Relaxed structures: P-6m2 GaSe(0001) on P63/m Si3N4(0001)

4 cells of GaSe(0001) on 1 of Si3N4(0001), with [2-1-10] along [11-20]; the film is strained by +1.0% and +1.0% in the plane and −0.6% along its normal. The learned potential PET-MAD placed the film on the substrate, for up to three pairs of terminations. DFT then relaxed up to 6 Å on each side of the interface, with the rest of the substrate held and the rest of the film rigid, and the same atoms of each slab alone.

The strained slab of P-6m2 GaSe(0001) alone (32 Ga and 32 Se atoms), relaxed in r2SCAN+rVV10:
64
Lattice="7.5971 0 0 -3.7985 6.5793 0 0 0 43.2" pbc="T T F"
Se 0.007 2.196 7.275
Se 3.805 2.196 7.275
Se -1.893 5.485 7.275
Se 1.906 5.485 7.275
Ga 0.006 0.002 8.42
Ga 3.804 0.002 8.42
Ga -1.893 3.292 8.42
Ga 1.905 3.292 8.42
Ga 0.005 0.003 10.861
Ga 3.803 0.003 10.861
Ga -1.894 3.293 10.861
Ga 1.904 3.293 10.861
Se 0.005 2.197 12.004
Se 3.804 2.197 12.004
Se -1.894 5.487 12.004
Se 1.904 5.487 12.004
Se 0.004 0.002 15.256
Se 3.803 0.002 15.256
Se -1.895 3.292 15.256
Se 1.904 3.292 15.256
Ga 1.904 1.099 16.395
Ga 5.702 1.099 16.395
Ga 0.005 4.388 16.395
Ga 3.803 4.388 16.395
Ga 1.905 1.101 18.827
Ga 5.704 1.101 18.827
Ga 0.006 4.391 18.827
Ga 3.805 4.391 18.827
Se 0.006 0.005 19.969
Se 3.805 0.005 19.969
Se -1.893 3.295 19.969
Se 1.905 3.295 19.969
Se 0.001 2.198 23.222
Se 3.799 2.198 23.222
Se -1.899 5.488 23.222
Se 1.9 5.488 23.222
Ga 0.001 0.005 24.363
Ga 3.8 0.005 24.363
Ga -1.898 3.295 24.363
Ga 1.9 3.295 24.363
Ga 0.005 0.004 26.797
Ga 3.803 0.004 26.797
Ga -1.894 3.294 26.797
Ga 1.904 3.294 26.797
Se 0.005 2.197 27.941
Se 3.804 2.197 27.941
Se -1.894 5.487 27.941
Se 1.904 5.487 27.941
Se 0.004 0.002 31.192
Se 3.803 0.002 31.192
Se -1.895 3.292 31.192
Se 1.904 3.292 31.192
Ga 1.904 1.099 32.337
Ga 5.703 1.099 32.337
Ga 0.005 4.389 32.337
Ga 3.804 4.389 32.337
Ga 1.9 1.098 34.779
Ga 5.699 1.098 34.779
Ga 0.001 4.388 34.779
Ga 3.799 4.388 34.779
Se 0.001 0.003 35.925
Se 3.799 0.003 35.925
Se -1.898 3.292 35.925
Se 1.9 3.292 35.925

The interface (32 Ga, 52 N, 32 Se and 39 Si atoms), relaxed in r2SCAN+rVV10:
155
Lattice="7.5971 0 0 -3.7985 6.5793 0 0 0 64" pbc="T T F"
N -0.004 4.39 7.668
N 5.223 0.261 7.861
N 1.411 1.934 7.867
N 4.756 4.396 7.865
Si 0.042 2.711 8.134
Si -1.481 5.187 8.136
Si 1.431 5.266 8.131
Si 5.189 1.179 9.266
Si 2.226 1.498 9.267
N 3.799 2.194 9.324
Si 3.978 3.906 9.268
N -1.04 2.274 9.364
N 2.345 4.546 9.365
N -1.315 6.343 9.366
N 5.251 0.237 10.787
N 1.377 1.915 10.787
Si -0.185 2.654 10.838
N -0.002 4.386 10.785
N 4.764 4.431 10.788
Si 1.59 5.095 10.84
Si -1.41 5.412 10.84
Si 5.178 1.157 12.249
Si 2.211 1.518 12.249
Si 4.006 3.905 12.25
N -1.023 2.185 12.263
N 3.799 2.193 12.254
N 2.416 4.599 12.263
N -1.394 6.373 12.264
N 5.205 0.201 13.706
N 1.37 1.972 13.706
Si -0.215 2.672 13.706
N 0 4.386 13.706
N 4.821 4.407 13.706
Si 1.592 5.057 13.706
Si -1.377 5.43 13.706
Si 5.176 1.149 15.157
Si 2.206 1.522 15.157
N -1.022 2.172 15.157
N 3.799 2.193 15.157
Si 4.014 3.907 15.157
N 2.428 4.608 15.157
N -1.406 6.378 15.157
N 5.205 0.201 16.608
N 1.37 1.972 16.608
Si -0.215 2.672 16.608
N 0 4.386 16.608
N 4.821 4.407 16.608
Si 1.592 5.057 16.608
Si -1.377 5.43 16.608
Si 5.176 1.149 18.059
Si 2.206 1.522 18.059
N -1.022 2.172 18.059
N 3.799 2.193 18.059
Si 4.014 3.907 18.059
N 2.428 4.608 18.059
N -1.406 6.378 18.059
N 5.205 0.201 19.511
N 1.37 1.972 19.511
Si -0.215 2.672 19.511
N 0 4.386 19.511
N 4.821 4.407 19.511
Si 1.592 5.057 19.511
Si -1.377 5.43 19.511
Si 5.179 1.157 20.966
Si 2.211 1.516 20.966
N -1.018 2.183 20.963
N 3.799 2.193 20.955
Si 4.005 3.907 20.966
N 2.417 4.606 20.963
N -1.399 6.37 20.963
N 5.238 0.235 22.425
N 1.383 1.926 22.425
Si -0.18 2.66 22.396
N 0 4.386 22.436
N 4.775 4.418 22.425
Si 1.586 5.093 22.397
Si -1.405 5.406 22.396
Si 5.192 1.188 23.922
Si 2.232 1.489 23.922
N -1.004 2.234 23.877
N 3.799 2.193 23.867
Si 3.973 3.903 23.923
N 2.366 4.592 23.878
N -1.361 6.333 23.877
Si 0.025 2.677 25.163
Si -1.492 5.22 25.164
Si 1.469 5.263 25.164
N 5.189 0.287 25.339
N 1.453 1.942 25.339
N 4.755 4.351 25.339
N 0.001 4.386 25.508
Se 3.801 2.194 27.651
Se -0.146 2.202 27.852
Se 1.969 5.35 27.852
Se -1.816 5.608 27.852
Ga 0.002 0.001 28.917
Ga 3.907 0.093 28.911
Ga 1.929 3.152 28.912
Ga 5.567 3.336 28.912
Ga 3.824 0.009 31.343
Ga 1.898 3.267 31.343
Ga 5.682 3.305 31.344
Ga 0.003 0 31.357
Se 0.003 2.194 32.486
Se 3.801 2.194 32.486
Se -1.896 5.483 32.486
Se 1.902 5.483 32.486
Se 1.896 1.097 35.739
Se 5.695 1.097 35.739
Se -0.003 4.387 35.739
Se 3.796 4.387 35.739
Ga -0.002 2.194 36.88
Ga 3.796 2.194 36.88
Ga -1.902 5.483 36.88
Ga 1.897 5.483 36.88
Ga 0.002 2.192 39.313
Ga 3.8 2.192 39.313
Ga -1.898 5.482 39.313
Ga 1.901 5.482 39.313
Se 1.901 1.096 40.457
Se 5.7 1.096 40.457
Se 0.002 4.386 40.457
Se 3.8 4.386 40.457
Se 0.001 2.191 43.709
Se 3.8 2.191 43.709
Se -1.898 5.48 43.709
Se 1.9 5.48 43.709
Ga -1.898 3.287 44.848
Ga 1.9 3.287 44.848
Ga -3.797 6.577 44.848
Ga 0.001 6.577 44.848
Ga 0.003 0 47.28
Ga 3.801 0 47.28
Ga -1.897 3.29 47.28
Ga 1.902 3.29 47.28
Se 0.003 2.194 48.422
Se 3.801 2.194 48.422
Se -1.896 5.483 48.422
Se 1.902 5.483 48.422
Se 1.896 1.097 51.676
Se 5.695 1.097 51.676
Se -0.003 4.387 51.676
Se 3.796 4.387 51.676
Ga -0.002 2.195 52.82
Ga 3.797 2.195 52.82
Ga -1.901 5.484 52.82
Ga 1.897 5.484 52.82
Ga -0.007 2.193 55.263
Ga 3.792 2.193 55.263
Ga -1.906 5.483 55.263
Ga 1.892 5.483 55.263
Se 1.892 1.098 56.408
Se 5.691 1.098 56.408
Se -0.007 4.388 56.408
Se 3.792 4.388 56.408

The strained slab of P-6m2 GaSe(0001) alone (32 Ga and 32 Se atoms), relaxed in r2SCAN+rVV10:
64
Lattice="7.5971 0 0 -3.7985 6.5793 0 0 0 43.2" pbc="T T F"
Se 0.007 2.196 7.275
Se 3.805 2.196 7.275
Se -1.893 5.486 7.275
Se 1.906 5.486 7.275
Ga 0.006 0.003 8.419
Ga 3.804 0.003 8.419
Ga -1.893 3.292 8.419
Ga 1.905 3.292 8.419
Ga 0.004 0.003 10.859
Ga 3.803 0.003 10.859
Ga -1.895 3.293 10.859
Ga 1.904 3.293 10.859
Se 0.005 2.197 12.002
Se 3.803 2.197 12.002
Se -1.894 5.487 12.002
Se 1.904 5.487 12.002
Se 1.899 1.101 15.256
Se 5.697 1.101 15.256
Se -0.001 4.39 15.256
Se 3.798 4.39 15.256
Ga 0 2.197 16.397
Ga 3.798 2.197 16.397
Ga -1.9 5.487 16.397
Ga 1.899 5.487 16.397
Ga 0.004 2.196 18.83
Ga 3.802 2.196 18.83
Ga -1.896 5.486 18.83
Ga 1.903 5.486 18.83
Se 1.903 1.099 19.974
Se 5.702 1.099 19.974
Se 0.004 4.389 19.974
Se 3.802 4.389 19.974
Se 0.003 2.194 23.226
Se 3.802 2.194 23.226
Se -1.896 5.484 23.226
Se 1.902 5.484 23.226
Ga 0.003 0.001 24.365
Ga 3.802 0.001 24.365
Ga -1.896 3.291 24.365
Ga 1.903 3.291 24.365
Ga 0.005 0.004 26.797
Ga 3.803 0.004 26.797
Ga -1.895 3.293 26.797
Ga 1.904 3.293 26.797
Se 0.005 2.197 27.939
Se 3.803 2.197 27.939
Se -1.894 5.487 27.939
Se 1.904 5.487 27.939
Se 1.899 1.101 31.192
Se 5.697 1.101 31.192
Se -0.001 4.39 31.192
Se 3.798 4.39 31.192
Ga 0 2.198 32.337
Ga 3.799 2.198 32.337
Ga -1.899 5.488 32.337
Ga 1.899 5.488 32.337
Ga -0.005 2.197 34.78
Ga 3.794 2.197 34.78
Ga -1.904 5.487 34.78
Ga 1.894 5.487 34.78
Se 1.894 1.102 35.925
Se 5.693 1.102 35.925
Se -0.005 4.391 35.925
Se 3.794 4.391 35.925
